Relaxed structures: P42/mnm TiO2(100) on Aea2 Si2CN4(100)

5 cells of TiO2(100) on 2 of Si2CN4(100), with [012] along [011]; the film is strained by +0.9% and −1.5% in the plane and +0.6% along its normal. The learned potential PET-MAD placed the film on the substrate, for up to three pairs of terminations. DFT then relaxed up to 6 Å on each side of the interface, with the rest of the substrate held and the rest of the film rigid, and the same atoms of each slab alone.

The interface (14 C, 56 N, 80 O, 28 Si and 40 Ti atoms), relaxed in r2SCAN+rVV10:
218
Lattice="-2.4176 6.9684 0 -9.6703 0 0 0 0 50.4" pbc="T T F"
N -10.403 2.68 6.799
N -5.568 2.68 6.799
N -7.784 0.836 7.224
N -2.949 0.836 7.224
Si -7.058 2.332 7.293
Si -2.223 2.332 7.293
N -9.822 5.425 7.286
N -4.987 5.425 7.286
C -9.958 6.603 7.255
C -5.122 6.603 7.255
Si -9.692 3.79 7.815
Si -4.857 3.79 7.815
N -8.007 3.497 8.091
N -3.172 3.497 8.091
N -10.408 3.741 9.431
N -5.573 3.741 9.431
Si -7.252 4.102 9.55
Si -2.417 4.102 9.55
N -7.523 5.763 9.733
N -2.688 5.763 9.733
C -7.47 6.93 10.032
C -2.635 6.93 10.032
N -9.898 1.131 10.318
N -5.063 1.131 10.318
Si -9.666 2.788 10.658
Si -4.831 2.788 10.658
N -7.998 3.189 10.817
N -3.163 3.189 10.817
N -10.407 3.167 12.169
N -5.572 3.167 12.169
Si -7.247 2.816 12.323
Si -2.412 2.816 12.323
N -7.527 1.196 12.707
N -2.692 1.196 12.707
C -7.495 0 12.849
C -2.66 0 12.849
N -9.944 5.772 12.99
N -5.109 5.772 12.99
Si -9.665 4.153 13.374
Si -4.83 4.153 13.374
N -7.989 3.801 13.529
N -3.154 3.801 13.529
N -10.407 3.801 14.892
N -5.572 3.801 14.892
Si -7.247 4.153 15.046
Si -2.412 4.153 15.046
N -7.527 5.772 15.431
N -2.692 5.772 15.431
C -5.077 0 15.572
C -0.242 0 15.572
N -9.944 1.196 15.713
N -5.109 1.196 15.713
Si -9.665 2.816 16.098
Si -4.83 2.816 16.098
N -7.989 3.167 16.252
N -3.154 3.167 16.252
N -10.407 3.167 17.615
N -5.572 3.167 17.615
Si -7.247 2.816 17.77
Si -2.412 2.816 17.77
N -7.527 1.196 18.154
N -2.692 1.196 18.154
C -7.495 0 18.295
C -2.66 0 18.295
N -9.944 5.772 18.437
N -5.109 5.772 18.437
Si -9.665 4.153 18.821
Si -4.83 4.153 18.821
N -7.989 3.801 18.976
N -3.154 3.801 18.976
N -10.414 3.838 20.34
N -5.575 3.8 20.341
Si -7.248 4.161 20.49
Si -2.41 4.229 20.48
N -7.518 5.807 20.739
N -2.637 5.88 20.774
C -4.95 0.021 20.878
C -0.267 0.084 21.035
N -4.846 1.214 20.996
N -10.044 1.256 21.3
Si -4.78 2.814 21.51
Si -9.704 2.892 21.583
N -8.014 3.205 21.718
N -3.146 3.302 21.737
N -7.305 0.843 22.929
N -5.572 3.051 23.04
Si -7.225 2.544 23.111
N -10.426 3.358 23.099
C -9.253 6.736 23.218
Si -2.412 2.912 23.26
C -2.659 0.014 23.435
N -8.77 5.644 23.444
N -5.085 5.769 23.362
N -2.716 1.222 23.523
Si -4.87 4.226 24.109
Si -9.37 4.218 24.188
N -8.074 3.102 24.543
N -3.215 3.864 24.476
O -5.714 4.001 25.516
O -10.187 4.889 25.479
O -6.75 0.871 25.672
O -1.389 2.325 25.748
O -4.716 6.428 25.89
Ti -2.18 3.935 26.124
Ti -7.234 2.562 26.206
Ti -2.44 1.101 26.635
Ti -10.258 6.694 26.646
Ti -5.95 5.402 26.836
O -8.505 1.444 27.232
O -2.195 5.648 27.226
O -4.152 0.148 27.316
O -3.232 2.869 27.291
O -7.496 4.242 27.289
O -5.743 2.175 27.987
O -9.134 6.323 27.971
O -1.369 0.76 28.061
O -10.026 3.553 28.051
O -4.764 4.955 28.104
Ti -9.678 1.935 28.787
Ti -4.417 3.163 28.779
Ti -8.645 4.55 28.832
Ti -5.276 0.481 28.854
Ti -3.178 5.967 28.906
O -9.18 0.139 29.679
O -3.93 1.545 29.698
O -8.238 2.919 29.694
O -2.898 4.324 29.698
O -7.27 5.747 29.667
O -6.577 0.849 30.267
O -1.246 2.235 30.28
O -5.609 3.638 30.292
O -9.93 5.036 30.288
O -4.611 6.432 30.286
Ti -2.591 1.138 31.147
Ti -6.942 2.532 31.147
Ti -1.624 3.925 31.147
Ti -5.976 5.319 31.147
Ti -10.327 6.713 31.147
O -3.924 0.029 32.054
O -8.276 1.422 32.054
O -2.958 2.816 32.054
O -7.309 4.21 32.054
O -1.99 5.603 32.054
O -1.264 0.728 32.555
O -5.616 2.122 32.555
O -9.967 3.515 32.555
O -4.649 4.909 32.555
O -9.001 6.303 32.555
Ti -5.253 0.433 33.453
Ti -9.604 1.826 33.453
Ti -4.285 3.22 33.453
Ti -8.637 4.614 33.453
Ti -3.318 6.007 33.453
O -9.239 0.158 34.361
O -3.92 1.552 34.361
O -8.272 2.945 34.361
O -2.953 4.339 34.361
O -7.305 5.732 34.361
O -6.581 0.853 34.861
O -1.262 2.247 34.861
O -5.614 3.64 34.861
O -9.966 5.034 34.861
O -4.647 6.428 34.861
Ti -2.591 1.138 35.76
Ti -6.942 2.532 35.76
Ti -1.624 3.925 35.76
Ti -5.976 5.319 35.76
Ti -10.327 6.713 35.76
O -3.924 0.029 36.667
O -8.276 1.422 36.667
O -2.958 2.816 36.667
O -7.309 4.21 36.667
O -1.99 5.603 36.667
O -1.264 0.728 37.168
O -5.616 2.122 37.168
O -9.967 3.515 37.168
O -4.649 4.909 37.168
O -9.001 6.303 37.168
Ti -5.253 0.433 38.066
Ti -9.604 1.826 38.066
Ti -4.285 3.22 38.066
Ti -8.637 4.614 38.066
Ti -3.318 6.007 38.066
O -9.282 0.174 38.972
O -3.963 1.568 38.972
O -8.315 2.962 38.972
O -2.996 4.355 38.972
O -7.348 5.749 38.972
O -6.617 0.872 39.5
O -1.298 2.265 39.5
O -5.65 3.659 39.5
O -10.001 5.053 39.5
O -4.683 6.446 39.5
Ti -2.555 1.14 40.391
Ti -6.907 2.534 40.391
Ti -1.588 3.927 40.391
Ti -5.94 5.321 40.391
Ti -10.291 6.715 40.391
O -4.031 0.068 41.258
O -8.383 1.462 41.258
O -3.064 2.855 41.258
O -7.416 4.249 41.258
O -2.097 5.643 41.258
O -1.481 0.788 41.859
O -5.833 2.182 41.859
O -10.185 3.575 41.859
O -4.866 4.969 41.859
O -9.218 6.363 41.859
Ti -5.168 0.426 42.637
Ti -9.52 1.82 42.637
Ti -4.201 3.214 42.637
Ti -8.553 4.607 42.637
Ti -3.234 6.001 42.637
O -9.534 0.254 43.613
O -4.215 1.647 43.613
O -8.567 3.041 43.613
O -3.248 4.435 43.613
O -7.6 5.828 43.613

The strained slab of P42/mnm TiO2(100) alone (80 O and 40 Ti atoms), relaxed in r2SCAN+rVV10:
120
Lattice="-2.4176 6.9684 0 -9.6703 0 0 0 0 32" pbc="T T F"
O -6.879 0.953 6.997
O -1.561 2.347 6.997
O -5.912 3.741 6.997
O -10.264 5.134 6.997
O -4.945 6.528 6.997
Ti -2.519 1.129 7.969
Ti -6.871 2.523 7.969
Ti -1.553 3.917 7.969
Ti -5.904 5.311 7.969
Ti -10.256 6.704 7.969
O -4.141 0.09 8.756
O -8.492 1.484 8.756
O -3.174 2.878 8.756
O -7.525 4.271 8.756
O -2.207 5.665 8.756
O -1.383 0.769 9.36
O -5.735 2.163 9.36
O -10.086 3.556 9.36
O -4.768 4.95 9.36
O -9.119 6.344 9.36
Ti -5.23 0.451 10.218
Ti -9.582 1.844 10.217
Ti -4.263 3.238 10.218
Ti -8.614 4.632 10.217
Ti -3.296 6.025 10.218
O -9.278 0.176 11.111
O -3.959 1.569 11.111
O -8.311 2.963 11.111
O -2.992 4.357 11.111
O -7.344 5.75 11.111
O -6.622 0.87 11.643
O -1.303 2.264 11.643
O -5.655 3.657 11.643
O -10.007 5.051 11.643
O -4.688 6.445 11.643
Ti -2.602 1.142 12.54
Ti -6.954 2.536 12.54
Ti -1.635 3.93 12.54
Ti -5.987 5.323 12.54
Ti -10.338 6.717 12.54
O -3.936 0.033 13.446
O -8.287 1.427 13.446
O -2.969 2.82 13.446
O -7.32 4.214 13.446
O -2.002 5.608 13.446
O -1.275 0.733 13.947
O -5.627 2.126 13.947
O -9.979 3.52 13.947
O -4.66 4.914 13.947
O -9.012 6.307 13.947
Ti -5.264 0.437 14.845
Ti -9.615 1.831 14.845
Ti -4.297 3.225 14.845
Ti -8.648 4.618 14.845
Ti -3.33 6.012 14.845
O -9.25 0.162 15.753
O -3.932 1.556 15.753
O -8.283 2.95 15.753
O -2.965 4.343 15.753
O -7.316 5.737 15.753
O -6.592 0.858 16.253
O -1.273 2.251 16.253
O -5.625 3.645 16.253
O -9.977 5.039 16.253
O -4.658 6.432 16.253
Ti -2.602 1.142 17.153
Ti -6.954 2.536 17.153
Ti -1.635 3.93 17.153
Ti -5.987 5.323 17.153
Ti -10.338 6.717 17.153
O -3.936 0.033 18.059
O -8.287 1.427 18.059
O -2.969 2.82 18.059
O -7.32 4.214 18.059
O -2.002 5.608 18.059
O -1.275 0.733 18.56
O -5.627 2.126 18.56
O -9.979 3.52 18.56
O -4.66 4.914 18.56
O -9.012 6.307 18.56
Ti -5.264 0.437 19.458
Ti -9.615 1.831 19.458
Ti -4.297 3.225 19.458
Ti -8.648 4.618 19.458
Ti -3.33 6.012 19.458
O -9.293 0.179 20.364
O -3.974 1.573 20.364
O -8.326 2.966 20.364
O -3.007 4.36 20.364
O -7.359 5.754 20.364
O -6.628 0.876 20.892
O -1.309 2.27 20.892
O -5.661 3.663 20.892
O -10.012 5.057 20.892
O -4.694 6.451 20.892
Ti -2.566 1.145 21.783
Ti -6.918 2.538 21.783
Ti -1.599 3.932 21.783
Ti -5.951 5.326 21.783
Ti -10.303 6.719 21.783
O -4.043 0.073 22.651
O -8.394 1.466 22.651
O -3.076 2.86 22.651
O -7.427 4.254 22.651
O -2.108 5.647 22.651
O -1.492 0.793 23.251
O -5.844 2.186 23.251
O -10.196 3.58 23.251
O -4.877 4.974 23.251
O -9.229 6.367 23.251
Ti -5.179 0.431 24.029
Ti -9.531 1.825 24.029
Ti -4.213 3.218 24.029
Ti -8.564 4.612 24.029
Ti -3.245 6.006 24.029
O -9.545 0.258 25.005
O -4.226 1.652 25.005
O -8.578 3.046 25.005
O -3.26 4.439 25.005
O -7.611 5.833 25.005
